Relaxed point defects in LiGaTe2 (I-42d)

Each is one defect in a periodic cell, named by the atoms that it adds and removes. Nearby atoms may have rearranged, and its site needn't be the most stable one. Unless it was free, the lattice is the bulk crystal's, which may come from another functional.

One interstitial H atom (Ga12HLi12Te24, charge +1), loosely relaxed in HSE06:
49
Lattice="-9.566 3.1887 -5.9095 -3.1887 9.566 5.9095 3.1887 9.566 -5.9095" pbc="T T T"
Li -6.349 9.54 -8.902
Li -6.522 15.981 -8.873
Ga -3.027 12.605 -8.749
Te -7.964 7.891 -7.387
Te -4.779 11.244 -7.39
Te -7.956 14.226 -7.378
Ga -6.212 6.519 -6.046
Li -9.558 9.615 -5.917
Li -3.149 9.579 -5.9
Ga -6.339 12.773 -5.905
Li -9.553 15.937 -5.915
Ga -6.366 19.098 -5.917
Ga 0.021 12.776 -5.85
H -7.886 3.668 -5.569
Te -7.625 4.831 -4.385
Te 1.446 7.93 -4.369
Te -4.833 7.991 -4.399
Te -7.824 11.167 -4.45
Te -1.467 11.175 -4.408
Te -4.831 14.347 -4.446
Te -7.828 17.511 -4.441
Ga -6.362 9.586 -2.958
Li -9.547 12.751 -3
Ga -6.305 15.946 -2.985
Li -3.147 6.355 -2.948
Ga -0.013 9.571 -2.926
Li -3.17 12.758 -2.931
Ga -0.024 15.973 -2.931
Li -3.157 19.131 -2.907
Te -1.588 1.757 -1.454
Te -7.968 8.063 -1.53
Te -1.612 8.097 -1.462
Te -11.127 11.068 -1.466
Te -4.783 11.058 -1.469
Te -7.929 14.462 -1.532
Te -1.579 14.468 -1.454
Te -4.765 17.426 -1.461
Te -4.754 4.676 -1.44
Li -0.263 18.968 -0.12
Li -6.368 6.413 0
Ga -3.196 9.581 0.013
Li -6.356 12.774 -0.008
Ga -3.195 15.927 0.012
Te -8.016 11.117 1.449
Te -1.707 4.86 1.479
Te -4.677 7.996 1.498
Te -1.691 11.162 1.477
Te -4.661 14.328 1.49
Ga -3.157 12.751 2.948

One interstitial H atom (Ga12HLi12Te24, atomic moments summing to 0.6 μB), loosely relaxed in HSE06:
49
Lattice="-9.566 3.1887 -5.9095 -3.1887 9.566 5.9095 3.1887 9.566 -5.9095" pbc="T T T"
Ga -3.201 12.678 -8.785
Li -6.384 9.297 -8.668
H -4.976 8.268 -7.557
Te -7.929 14.202 -7.429
Te -4.797 11.201 -7.32
Te -8.249 7.746 -7.155
Ga -5.754 7.203 -6.631
Ga -0.006 12.684 -5.887
Ga -6.339 12.763 -5.907
Ga -6.421 19.145 -5.917
Li -3.254 9.423 -5.792
Te -4.792 14.33 -4.488
Te -7.827 17.46 -4.496
Te -1.476 11.074 -4.419
Te -7.846 11.211 -4.409
Te 1.507 7.844 -4.347
Te -8.047 4.615 -4.21
Te -4.959 7.86 -4.225
Ga 0.02 9.494 -2.952
Li -3.166 12.704 -2.966
Ga -6.304 15.872 -3.021
Li -3.263 19.085 -2.963
Li -3.144 6.294 -2.887
Li -9.574 6.488 -2.929
Ga -6.381 9.624 -2.929
Li -9.601 12.764 -2.948
Ga -0.055 15.928 -2.948
Te -1.649 1.612 -1.474
Te -7.975 8.143 -1.464
Te -11.198 11.049 -1.493
Te -1.622 14.434 -1.466
Te -7.984 14.495 -1.534
Te -4.771 4.607 -1.448
Te -1.619 8.089 -1.44
Te -4.804 11.097 -1.435
Te -4.803 17.377 -1.448
Li -6.355 6.397 -0.081
Li 0.003 12.72 -0.051
Ga -3.221 9.581 0.015
Li -6.443 12.789 0.018
Ga -3.205 15.905 0.032
Li -0.069 19.037 0.027
Li -0.072 6.471 0.112
Te -1.758 4.775 1.49
Te -4.702 7.969 1.475
Te -8.121 11.152 1.48
Te -1.708 11.16 1.478
Te -4.698 14.298 1.495
Ga -3.243 12.675 2.967

One interstitial H atom (Ga12HLi12Te24, charge -1), relaxed in HSE06:
49
Lattice="-9.566 3.1887 -5.9095 -3.1887 9.566 5.9095 3.1887 9.566 -5.9095" pbc="T T T"
Li -6.36 12.77 -11.64
Ga -3.339 12.751 -8.943
Li -6.311 9.349 -8.736
H -4.956 8.239 -7.488
Te -4.821 11.243 -7.366
Te -7.987 14.225 -7.396
Te -8.201 7.914 -7.273
Ga -5.773 7.221 -6.566
Li -3.287 9.465 -5.93
Ga -6.382 12.75 -5.932
Ga -0.061 12.693 -5.89
Ga -6.385 19.095 -5.931
Li -9.66 9.623 -5.72
Te -7.705 4.79 -4.584
Te -4.812 14.306 -4.503
Te -7.817 17.434 -4.501
Te 1.483 7.882 -4.366
Te -1.515 11.055 -4.426
Te -7.86 11.22 -4.364
Te -4.853 7.986 -4.234
Li -9.468 6.194 -3.098
Li -3.208 12.671 -2.956
Ga -6.315 15.839 -3.014
Ga -0.001 9.505 -2.933
Ga -6.387 9.611 -2.903
Li -9.633 12.765 -2.858
Ga -0.04 15.885 -2.918
Li -3.219 19.073 -2.928
Li -3.188 6.311 -2.834
Te -4.813 4.562 -1.496
Te -8.012 8.069 -1.539
Te -7.987 14.521 -1.493
Te -4.791 17.356 -1.465
Te -1.633 1.623 -1.419
Te -1.62 8.089 -1.395
Te -11.231 11.014 -1.432
Te -4.837 11.093 -1.369
Te -1.651 14.409 -1.449
Li -6.358 6.368 -0.11
Li -0.029 12.706 -0.008
Ga -3.229 9.575 0.059
Li -6.509 12.778 0.097
Ga -3.219 15.902 0.054
Te -1.764 4.7 1.536
Te -4.701 7.924 1.491
Te -8.137 11.077 1.53
Te -1.737 11.163 1.539
Te -4.722 14.313 1.534
Ga -3.254 12.71 3.03
